Relaxed structures: P63/mmc Ti3AlC2(0001) on Pna21 MgSiN2(010)

10 cells of Ti3AlC2(0001) on 3 of MgSiN2(010), with [1-100] along [100]; the film is strained by −1.0% and −2.7% in the plane and +1.1% along its normal. The learned potential PET-MAD placed the film on the substrate, for up to three pairs of terminations. DFT then relaxed up to 6 Å on each side of the interface, with the rest of the substrate held and the rest of the film rigid, and the same atoms of each slab alone.

The strained slab of P63/mmc Ti3AlC2(0001) alone (20 Al, 40 C and 60 Ti atoms), relaxed in r2SCAN+rVV10:
120
Lattice="0 5.2609 0 -14.9217 0 0 0 0 30.24" pbc="T T F"
Al -14.579 2.466 6.899
Al -11.594 2.466 6.899
Al -8.61 2.466 6.899
Al -5.626 2.466 6.899
Al -2.641 2.466 6.899
Al -13.087 5.096 6.899
Al -10.102 5.096 6.899
Al -7.118 5.096 6.899
Al -4.133 5.096 6.899
Al -1.149 5.096 6.899
Ti -14.584 0.725 9.154
Ti -11.6 0.725 9.154
Ti -8.616 0.725 9.154
Ti -5.631 0.725 9.154
Ti -2.647 0.725 9.154
Ti -13.092 3.356 9.154
Ti -10.108 3.356 9.154
Ti -7.123 3.356 9.154
Ti -4.139 3.356 9.154
Ti -1.155 3.356 9.154
C -13.092 1.604 10.262
C -10.107 1.604 10.262
C -7.123 1.604 10.262
C -4.139 1.604 10.262
C -1.154 1.604 10.262
C -14.584 4.234 10.262
C -11.6 4.234 10.262
C -8.615 4.234 10.262
C -5.631 4.234 10.262
C -2.647 4.234 10.262
Ti -14.584 2.483 11.554
Ti -11.6 2.483 11.554
Ti -8.616 2.483 11.554
Ti -5.631 2.483 11.554
Ti -2.647 2.483 11.554
Ti -13.092 5.113 11.554
Ti -10.108 5.113 11.554
Ti -7.123 5.113 11.554
Ti -4.139 5.113 11.554
Ti -1.155 5.113 11.554
C -14.583 0.729 12.854
C -11.599 0.729 12.854
C -8.614 0.729 12.854
C -5.63 0.729 12.854
C -2.646 0.729 12.854
C -13.091 3.36 12.854
C -10.107 3.36 12.854
C -7.122 3.36 12.854
C -4.138 3.36 12.854
C -1.154 3.36 12.854
Ti -13.091 1.61 13.956
Ti -10.107 1.61 13.956
Ti -7.122 1.61 13.956
Ti -4.138 1.61 13.956
Ti -1.154 1.61 13.956
Ti -14.583 4.24 13.956
Ti -11.599 4.24 13.956
Ti -8.614 4.24 13.956
Ti -5.63 4.24 13.956
Ti -2.646 4.24 13.956
Al -14.583 2.49 16.25
Al -11.599 2.49 16.25
Al -8.615 2.49 16.25
Al -5.63 2.49 16.25
Al -2.646 2.49 16.25
Al -13.091 5.121 16.25
Al -10.107 5.121 16.25
Al -7.122 5.121 16.25
Al -4.138 5.121 16.25
Al -1.154 5.121 16.25
Ti -13.091 1.61 18.544
Ti -10.106 1.61 18.544
Ti -7.122 1.61 18.544
Ti -4.138 1.61 18.544
Ti -1.153 1.61 18.544
Ti -14.583 4.241 18.544
Ti -11.599 4.241 18.544
Ti -8.614 4.241 18.544
Ti -5.63 4.241 18.544
Ti -2.646 4.241 18.544
C -14.582 0.729 19.64
C -11.598 0.729 19.64
C -8.614 0.729 19.64
C -5.629 0.729 19.64
C -2.645 0.729 19.64
C -13.09 3.36 19.64
C -10.106 3.36 19.64
C -7.122 3.36 19.64
C -4.137 3.36 19.64
C -1.153 3.36 19.64
Ti -14.585 2.483 20.933
Ti -11.601 2.483 20.933
Ti -8.616 2.483 20.933
Ti -5.632 2.483 20.933
Ti -2.647 2.483 20.933
Ti -13.093 5.114 20.933
Ti -10.108 5.114 20.933
Ti -7.124 5.114 20.933
Ti -4.14 5.114 20.933
Ti -1.155 5.114 20.933
C -13.091 1.602 22.257
C -10.107 1.602 22.257
C -7.122 1.602 22.257
C -4.138 1.602 22.257
C -1.154 1.602 22.257
C -14.583 4.233 22.257
C -11.599 4.233 22.257
C -8.615 4.233 22.257
C -5.63 4.233 22.257
C -2.646 4.233 22.257
Ti -14.585 0.721 23.341
Ti -11.601 0.721 23.341
Ti -8.616 0.721 23.341
Ti -5.632 0.721 23.341
Ti -2.647 0.721 23.341
Ti -13.093 3.352 23.341
Ti -10.108 3.352 23.341
Ti -7.124 3.352 23.341
Ti -4.14 3.352 23.341
Ti -1.155 3.352 23.341
